Relaxed structures: amorphous Y49Ti26Hf16Zr9 oxide

A learned potential made each cell by melting and quenching, and DFT then relaxed it at 0 K.

A cell of the glass, with its volume free (Hf6O65Ti10Y18Zr3), relaxed in r2SCAN+rVV10:
102
Lattice="10.8527 0 0 0 10.8527 0 0 0 10.8527" pbc="T T T"
O 0.55 2.745 0.07
O 1.133 5.086 0.279
O 5.644 4.922 0.352
O 1.49 7.5 0.44
O 4.242 1.57 0.5
O 9.926 8.4 0.457
Hf 7.592 4.456 0.631
Ti 2.77 6.021 0.633
O 2.89 9.758 0.623
Y 1.77 0.936 0.726
Zr 6.148 0.564 0.788
Ti 8.058 8.016 0.752
O 6.267 7.524 0.934
O 7.647 9.815 1.005
Ti 4.666 3.323 1.089
O 10.051 0.818 1.153
O 6.447 2.741 1.204
O 9.163 3.357 1.506
O 3.757 7.403 1.592
O 5.089 9.744 1.739
Y 0.329 3.957 2.098
O 3.642 4.739 2.065
O 7.57 5.416 2.364
O 1.956 2.51 2.53
Y 5.452 6.113 2.585
Hf 3.24 9.263 2.612
O 8.451 8 2.693
O 1.527 10.486 2.668
O 6.644 0.689 2.825
Y 10.556 8.994 2.782
Y 8.709 1.639 2.921
O 0.1 5.918 2.948
O 4.688 2.648 3.192
Y 6.752 9.356 3.277
O 1.898 8.01 3.505
Ti 3.122 3.469 3.627
Y 8.973 6.121 3.883
O 9.637 10.71 3.932
O 10.392 2.861 3.956
O 5.396 7.798 3.955
O 3.97 10.535 4.211
Y 0.989 1.078 4.341
O 2.647 5.231 4.352
Ti 1.217 6.56 4.461
Hf 5.699 1.345 4.62
O 7.54 2.215 4.739
O 6.017 5.111 4.724
O 10.337 7.727 4.689
O 2.507 2.618 5.118
O 6.631 10.474 5.312
O 8.55 4.673 5.397
O 0.325 5.094 5.568
Ti 6.854 3.95 5.918
O 5.462 2.747 6.042
Hf 10.075 3.472 6.016
Y 5.527 6.849 5.964
Ti 3.494 10.094 5.959
O 10.489 1.453 6.056
O 1.766 10.553 6.149
Y 8.578 0.407 6.157
O 1.68 7.266 6.214
Y 2.313 4.444 6.494
O 4.135 8.512 6.641
O 7.334 7.918 6.804
Y 10.465 8.049 6.857
O 4.485 0.283 7.019
O 8.336 2.823 7.132
O 3.946 5.867 7.142
O 6.641 5.224 7.461
O 9.872 10.014 7.54
O 0.655 3.204 7.624
Y 0.658 0.782 7.904
Y 6.09 9.543 7.865
Hf 2.753 7.29 7.951
O 7.375 0.46 8.056
O 3.424 3.411 8.113
O 9.558 6.521 8.082
O 1.646 5.532 8.513
Hf 7.645 6.805 8.507
O 0.887 8.042 8.725
Ti 7.706 2.194 8.762
Y 4.287 1.495 8.853
O 5.638 7.486 8.944
Y 4.887 4.873 8.954
O 9.76 1.455 9.088
O 6.019 2.834 9.106
O 3.211 8.969 9.096
O 2.204 1.522 9.381
Zr 1.728 3.658 9.409
O 7.884 8.577 9.499
O 8.571 3.586 9.878
Y 9.176 10.242 9.934
O 5.418 10.315 9.927
Y 10.653 6.539 10.036
O 3.594 6.583 9.98
O 0.637 10.432 10.042
Ti 1.693 8.983 10.189
O 7.819 1.169 10.57
O 3.42 3.971 10.588
O 8.354 6.207 10.553
Zr 4.752 8.453 10.718
Ti 9.644 2.188 10.797

A cell of the glass, with its volume free (Hf6O63Ti9Y18Zr3), relaxed in r2SCAN+rVV10:
99
Lattice="10.8042 0 0 0 10.8042 0 0 0 10.8042" pbc="T T T"
Ti 4.798 7.465 0.143
Y 1.433 4.047 0.168
Hf 4.443 1.949 0.299
Y 6.666 4.451 0.449
O 9.072 0.323 0.454
Zr 2.358 10.319 0.509
Y 6.967 10.175 0.57
O 0.152 8.488 0.708
O 6.413 6.617 0.828
O 4.517 3.847 1.03
O 6.378 1.495 1.059
O 10.751 2.647 1.121
Hf 1.878 7.373 1.413
O 3.659 0.646 1.608
O 8.342 8.708 1.563
O 0.73 0.139 1.716
O 3.744 6.508 1.663
Y 8.597 2.239 1.795
Y 9.394 6.744 1.85
Ti 9.881 10.01 1.752
O 8.374 4.544 1.9
O 5.384 9.224 1.922
O 2.439 9.083 2.317
O 2.298 3.897 2.487
Ti 3.899 4.865 2.547
O 0.662 6.274 2.499
Y 6.4 7.585 2.943
O 9.002 0.337 3.004
Y 1.018 2.04 3.161
O 5.625 4.841 3.244
Hf 4.295 10.393 3.255
O 10.292 8.993 3.41
O 8.172 6.519 3.612
O 10.425 3.666 3.667
O 7.794 2.727 3.858
O 2.606 0.604 3.957
Zr 8.65 4.487 4.067
O 5.226 0.923 4.289
O 3.397 5.633 4.288
Y 1.433 9.604 4.332
Y 1.188 5.085 4.376
O 7.513 9.068 4.426
Ti 9.045 9.969 4.517
O 3.786 9.028 4.658
O 5.629 7.028 4.935
O 0.177 0.553 5.059
Ti 5.442 5.005 5.147
O 1.542 7.6 5.248
O 1.908 3.138 5.292
O 10.015 5.845 5.341
Y 6.781 1.791 5.552
Y 3.516 1.653 5.674
O 7.241 4.956 5.676
Hf 3.615 7.29 5.657
O 8.614 0.528 5.817
O 5.071 3.298 5.812
Y 7.771 7.167 5.809
O 9.576 8.799 6.123
O 9.952 3.205 6.509
Ti 10.205 1.445 6.553
Zr 0.006 7.174 6.618
O 4.496 5.663 6.675
O 6.119 0.114 6.861
O 1.563 5.828 7.066
O 3.119 10.715 7.173
Y 1.479 3.658 7.495
O 7.164 2.882 7.614
O 3.529 7.962 7.555
O 6.831 8.151 7.605
Y 8.074 10.077 7.587
O 0.868 1.472 7.751
O 3.355 2.422 7.804
O 9.027 6.524 7.762
Y 4.914 4.118 8.11
Y 4.946 9.668 8.136
O 9.124 1.135 8.266
Y 8.895 4.306 8.253
O 0.747 7.838 8.479
Ti 2.554 0.861 8.57
Hf 2.54 6.626 8.805
O 2.796 4.634 9.043
Ti 7.241 1.895 9.135
O 6.955 5.266 9.139
O 0.03 3.722 9.23
O 6.834 0.114 9.319
Hf 7.479 7.203 9.287
O 8.922 8.822 9.358
O 4.501 6.348 9.641
O 5.638 2.78 9.692
O 1.248 10.632 9.686
O 3.952 0.185 9.792
Ti 10.354 7.835 9.86
Y 10.551 1.505 9.967
O 5.991 8.567 10.022
O 8.289 2.95 10.229
O 9.211 6.483 10.414
O 2.413 2.113 10.46
O 1.361 6.317 10.535
O 3.075 8.382 10.638

A cell of the glass, with its volume free (Hf6O65Ti9Y18Zr4), relaxed in r2SCAN+rVV10:
102
Lattice="10.9986 0 0 0 10.9986 0 0 0 10.9986" pbc="T T T"
O 0.621 3.113 0.063
O 4.015 0.177 0.188
O 6.895 5.459 0.235
Y 2.111 1.212 0.379
O 9.274 4.378 0.54
O 5.635 2.783 0.744
Hf 8.276 8.754 0.862
O 9.757 7.125 1.029
O 4.008 5.556 1.126
Y 0.163 4.924 1.533
O 6.563 9.574 1.492
Y 9.866 0.935 1.624
Y 5.629 0.562 1.66
Y 7.458 3.744 1.653
Zr 4.099 3.709 1.787
Y 3.277 7.598 1.825
O 1.736 9.305 1.878
O 9.629 9.716 1.957
Zr 0.128 8.238 2.17
O 7.638 1.645 2.286
O 1.108 1.005 2.387
O 1.325 6.634 2.374
O 2.078 3.69 2.451
O 7.436 7.504 2.456
O 10.384 3.086 2.807
O 4.291 9.48 2.899
O 4.115 1.74 2.987
O 5.739 4.383 2.993
O 9.159 5.243 3.034
Ti 1.115 2.532 3.453
Zr 6.149 8.866 3.521
Y 2.513 10.54 3.627
O 4.546 7.032 3.735
O 9.665 0.761 3.865
Hf 8.539 6.962 4.037
O 10.34 7.995 4.023
O 6.35 10.882 3.997
Hf 7.776 1.323 4.278
Ti 9.731 4.102 4.39
Ti 5.218 5.496 4.424
O 7.957 8.832 4.667
O 1.988 1.553 4.752
O 8.202 3.248 4.858
O 3.967 4.053 4.937
O 6.871 6.237 4.912
O 1.811 8.857 4.876
O 0.405 3.603 5.039
Zr 4.129 2.042 5.057
Y 9.747 10.038 5.202
O 9.682 5.74 5.469
O 3.943 10.898 5.588
O 6.116 2.037 5.761
Y 0.407 7.259 5.875
O 8.299 0.484 6.031
Y 3.554 8.112 5.952
O 5.727 8.606 5.982
O 4.705 6.055 6.264
Y 6.28 10.723 6.553
Y 0.499 2.226 6.812
O 10.199 8.786 6.836
O 3.112 2.235 6.946
Ti 7.557 3.07 6.882
O 2.218 6.658 6.87
O 0.916 0.101 6.954
Hf 6.38 6.925 6.983
O 7.18 4.78 7.064
O 9.457 3.477 7.197
Y 3.37 4.549 7.216
Hf 2.897 0.113 7.365
Ti 9.295 5.497 7.439
O 8.31 7.138 7.456
O 10.777 6.337 7.905
O 3.109 9.14 7.971
O 4.809 0.267 8.23
O 7.663 10.008 8.158
O 7.258 2.054 8.404
O 1.103 3.605 8.426
O 10.095 1.123 8.574
Hf 9.125 8.711 8.573
O 4.993 4.071 8.66
O 5.589 7.471 8.712
Y 1.773 7.367 9.079
O 2.081 0.614 9.219
O 8.812 5.058 9.188
O 2.952 5.499 9.171
Ti 0.346 10.896 9.185
O 0.125 9.023 9.26
Ti 7.996 0.536 9.59
Y 5.099 2.121 9.58
Y 9.878 3.126 9.647
Y 4.706 9.555 9.724
Ti 1.808 4.213 10.006
Y 4.932 5.847 10.085
O 8.166 7.651 10.097
O 6.431 0.32 10.387
O 8.886 10.062 10.354
O 0.893 5.708 10.587
O 3.526 7.901 10.628
O 8.673 1.781 10.827
O 3.236 3.134 10.822
Ti 8.551 5.916 10.765
O 0.202 0.295 10.928

A cell of the glass, with its volume free (Hf6O65Ti10Y18Zr3), relaxed in r2SCAN+rVV10:
102
Lattice="10.7858 0 0 0 10.7858 0 0 0 10.7858" pbc="T T T"
O 9.494 0.472 0.01
O 2.843 5.177 0.22
Y 3.147 2.789 0.267
Hf 8.073 6.71 0.657
O 6.851 4.8 0.811
O 10.755 5.56 0.824
Zr 4.906 5.515 0.978
Ti 1.557 6.462 0.955
O 1.087 8.268 1.014
Y 2.497 10.21 1.04
O 4.632 9.417 1.164
Ti 5.881 0.203 1.357
O 9.576 3.031 1.413
O 6.196 7.202 1.393
O 7.434 9.768 1.446
Ti 9.896 1.223 1.502
O 3.907 1.117 1.557
O 6.41 1.903 1.56
O 0.779 0.743 2.082
O 3.712 6.576 2.226
O 4.31 3.911 2.283
Y 7.645 3.461 2.359
O 8.54 5.766 2.584
Y 10.61 4.601 2.82
O 1.38 6.197 2.817
O 9.195 8.439 2.886
O 8.779 0.78 3.035
O 2.668 9.308 3.043
Y 4.906 8.326 3.054
Ti 7.862 9.726 3.198
O 1.678 3.515 3.272
Y 0.604 8.426 3.293
O 5.891 10.586 3.262
Y 4.679 1.928 3.432
Hf 3.047 5.036 3.561
O 9.425 3.057 4.134
O 6.687 2.685 4.222
O 7.007 8.233 4.178
Y 0.733 1.628 4.321
Hf 8.536 6.869 4.33
O 2.882 1.039 4.54
O 4.815 5.835 4.509
Ti 8.246 1.61 4.814
O 10.375 5.677 4.835
O 0.374 10.22 4.863
O 1.68 7.802 5.065
O 3.955 3.301 5.245
O 4.511 8.803 5.216
Y 2.565 9.735 5.209
O 8.008 10.491 5.165
O 2.295 5.49 5.439
O 9.812 7.988 5.476
O 7.759 5.516 5.593
O 9.709 1.319 5.99
Y 5.974 4.247 5.961
Zr 4.166 6.964 6.071
Y 9.579 4.103 6.197
Ti 3.429 1.664 6.284
O 1.355 2.741 6.251
Hf 0.583 6.851 6.443
Y 6.293 9.558 6.442
Hf 9.749 9.868 6.428
O 5.001 0.857 6.478
O 7.749 2.713 6.454
Ti 2.556 4.167 6.717
O 5.883 7.339 6.953
O 2.304 0.186 7.099
O 4.131 5.197 7.256
O 2.795 7.846 7.422
O 8.219 8.867 7.435
O 9.829 5.856 7.54
O 3.392 2.672 7.832
O 1.461 5.116 7.82
O 0.212 8.532 7.756
O 7.223 0.417 7.893
Ti 8.546 1.724 7.869
Y 7.788 6.706 7.946
O 6.682 4.707 8.027
O 9.809 0.248 8.188
O 9.944 3.001 8.194
O 4.921 9.582 8.399
Y 0.944 1.519 8.52
Hf 2.924 9.672 8.58
Y 5.354 1.282 8.822
Y 3.149 6.218 9.006
O 7.475 2.465 9.33
Y 10.615 4.708 9.509
Y 8.228 9.932 9.631
O 3.321 0.675 9.714
Ti 6.791 4.091 9.693
O 1.074 6.73 9.727
O 1.208 10.063 9.749
O 7.208 7.898 9.846
Ti 0.337 8.393 9.773
O 8.421 5.454 9.886
O 5.088 6.397 9.948
O 1.216 2.942 10.079
O 5.048 3.475 10.095
O 3.248 8.303 10.072
Zr 5.318 8.507 10.284
O 6.183 10.627 10.303
O 9.515 8.132 10.492

A cell of the glass, with its volume free (Hf6O65Ti10Y18Zr3), relaxed in r2SCAN+rVV10:
102
Lattice="10.8122 0 0 0 10.8122 0 0 0 10.8122" pbc="T T T"
O 3.365 0.899 0.263
O 9.109 6.456 0.348
O 8.868 0.723 0.402
Ti 7.795 4.713 0.544
Y 0.069 4.901 0.626
O 7.208 3.021 0.706
O 2.238 3.579 0.665
O 1.652 8.843 0.729
Y 5.317 1.881 0.821
O 7.245 9.251 0.886
O 10.601 2.433 1.011
Ti 3.22 9.983 1.035
Y 10.775 10.423 0.975
O 1.763 6.25 1.251
Ti 3.348 5.028 1.539
O 6.815 6.064 1.457
O 4.915 4.036 1.553
O 4.878 10.255 1.748
O 8.971 4.344 1.925
O 1.775 0.324 1.995
Y 8.506 2.093 2.321
O 4.349 6.502 2.316
O 10.291 8.787 2.263
Y 8.463 7.409 2.369
Ti 6.581 10.048 2.518
Y 1.609 2.528 2.577
O 6.322 1.278 2.717
Hf 1.158 7.603 2.696
O 10.452 6.196 2.853
O 2.862 9.042 2.887
O 8.431 10.61 2.975
Hf 5.801 5.244 3.086
O 6.455 8.34 3.128
O 2.81 4.326 3.171
O 0.099 3.516 3.733
Ti 9.618 4.81 3.885
O 0.118 0.722 4.011
O 5.654 3.395 4.012
O 7.692 5.563 3.993
Hf 1.939 10.49 3.966
O 3.209 1.391 4.052
Y 4.456 8.092 4.095
Ti 9.619 9.832 4.201
O 2.223 6.917 4.326
O 8.555 3.03 4.388
O 8.932 8.19 4.365
Ti 5.177 1.619 4.489
O 0.608 9.001 4.468
O 5.539 10.362 4.492
O 5.035 6.019 4.837
Y 2.874 4.984 5.365
Y 10.199 2.202 5.611
O 9.973 5.436 5.554
Y 6.973 3.745 5.707
O 8.659 10.43 5.705
O 6.616 1.423 5.792
O 2.725 10.135 5.792
Ti 6.794 10.199 5.894
O 6.579 8.237 6.031
O 4.431 2.437 6.102
O 1.331 3.339 6.194
Y 8.565 7.123 6.172
Y 1.568 8.019 6.237
O 3.923 7.943 6.343
Y 2.505 1.492 6.387
Ti 5.374 6.801 6.73
O 0.451 0.692 6.885
O 7.015 5.667 6.901
O 1.792 6.054 6.976
O 4.345 5.143 7.158
O 9.04 3.416 7.294
O 10.167 8.382 7.426
O 5.97 10.325 7.525
Y 0.262 4.816 7.642
Y 5.483 1.615 8.011
O 6.483 3.51 8.061
O 9.153 6.011 8.075
Y 3.986 9.419 8.077
O 3.325 0.892 8.309
Zr 0.052 10.159 8.259
Ti 8.018 4.554 8.357
O 1.833 8.952 8.379
O 5.144 7.232 8.518
O 9.061 0.569 8.653
Hf 4.961 4.86 8.992
O 0.739 3.22 9.195
O 7.615 8.314 9.321
O 4.265 3.051 9.534
Hf 9.493 7.429 9.466
O 0.447 6.234 9.608
O 0.743 0.69 9.834
Zr 2.396 2.143 9.848
O 6.793 5.418 9.762
Zr 9.896 2.06 9.875
O 9.064 4.028 9.933
Hf 7.815 10.293 9.949
O 6.257 0.719 9.961
O 9.973 9.294 10.036
Y 2.28 7.347 10.073
O 3.925 5.843 10.427
O 4.028 8.914 10.372
Y 5.882 7.517 10.66

A cell of the glass, with its volume free (Hf5O63Ti9Y18Zr4), relaxed in r2SCAN+rVV10:
99
Lattice="10.7482 0 0 0 10.7482 0 0 0 10.7482" pbc="T T T"
Ti 10.719 1.5 0.003
O 4.773 8.225 0.141
Y 8.832 9.627 0.06
O 5.07 1.459 0.184
O 4.167 4.292 0.154
O 1.769 1.884 0.424
O 0.134 10.482 0.616
Y 0.505 6.216 0.738
Ti 2.967 8.236 0.85
Y 5.415 6.159 0.98
O 6.943 10.321 1.028
O 7.643 6.192 1.165
Y 8.581 4.01 1.408
O 10.354 2.605 1.474
O 3.576 9.99 1.499
Hf 5.207 2.943 1.592
Ti 5.555 9.438 1.69
O 7.221 2.264 1.777
O 1.461 4.61 1.943
O 1.358 8.239 1.894
O 3.4 6.806 2.001
O 9.239 8.661 2.037
Ti 1.413 2.811 2.11
O 3.279 2.685 2.423
O 6.109 7.851 2.481
O 9.628 5.607 2.624
Zr 0.165 9.801 2.556
O 5.318 4.672 2.701
Zr 8.168 7.145 3.06
O 1.336 0.667 3.319
Y 3.131 4.879 3.371
O 5.591 10.231 3.364
Y 7.406 0.876 3.549
O 5.422 2.108 3.491
Y 3.701 0.668 3.68
Y 2.403 7.802 3.909
O 1.004 3.129 3.98
O 9.638 10.708 3.991
O 0.432 8.575 4.194
O 9.042 2.644 4.325
O 7.821 8.826 4.39
O 6.943 6.222 4.514
Y 10.439 4.868 4.559
O 1.574 5.908 4.745
Hf 0.032 1.541 4.791
O 3.5 9.413 4.765
Y 5.749 3.841 4.88
Y 5.662 8.243 4.9
O 4.003 6.584 4.954
O 9.331 6.806 5.021
O 3.497 3.9 5.279
Hf 9.631 8.907 5.362
O 6.865 1.702 5.558
O 3.831 1.101 5.941
O 7.363 4.436 6.253
Ti 7.834 6.367 6.306
O 1.315 1.37 6.44
O 10.121 3.695 6.435
O 9.472 0.888 6.46
Hf 8.391 2.648 6.475
Zr 2.644 5.98 6.63
O 0.437 9.57 6.627
Ti 3.193 2.759 6.728
O 6.438 9.623 6.712
Y 2.696 10.072 6.756
O 6.251 6.981 6.924
O 5.024 3.167 7.027
O 8.804 8.106 7.066
Y 5.676 0.918 7.301
O 3.001 7.9 7.297
O 2.041 4.087 7.448
O 0.762 6.371 7.45
Ti 0.084 0.57 7.808
Ti 7.791 9.451 7.998
O 8.445 5.586 8.114
O 7.377 2.495 8.274
O 3.992 5.534 8.343
Y 6.238 4.481 8.374
Y 10.695 4.509 8.388
O 4.226 10.199 8.403
Y 0.553 8.276 8.501
Y 4.904 7.881 8.611
O 9.565 10.07 8.657
O 3.354 2.396 8.75
O 1.494 10.504 8.774
O 10.679 2.095 8.939
O 6.982 0.106 8.958
Ti 3.094 4.223 9.403
O 7.447 8.376 9.421
O 6.183 6.246 9.659
Hf 8.23 6.465 9.918
O 1.532 4.89 9.963
Y 3.232 0.589 10.058
O 9.926 7.612 10.168
O 2.075 7.73 10.155
Zr 7.046 1.655 10.308
O 9.621 4.96 10.455
O 6.795 3.724 10.589
O 8.885 1.141 10.719
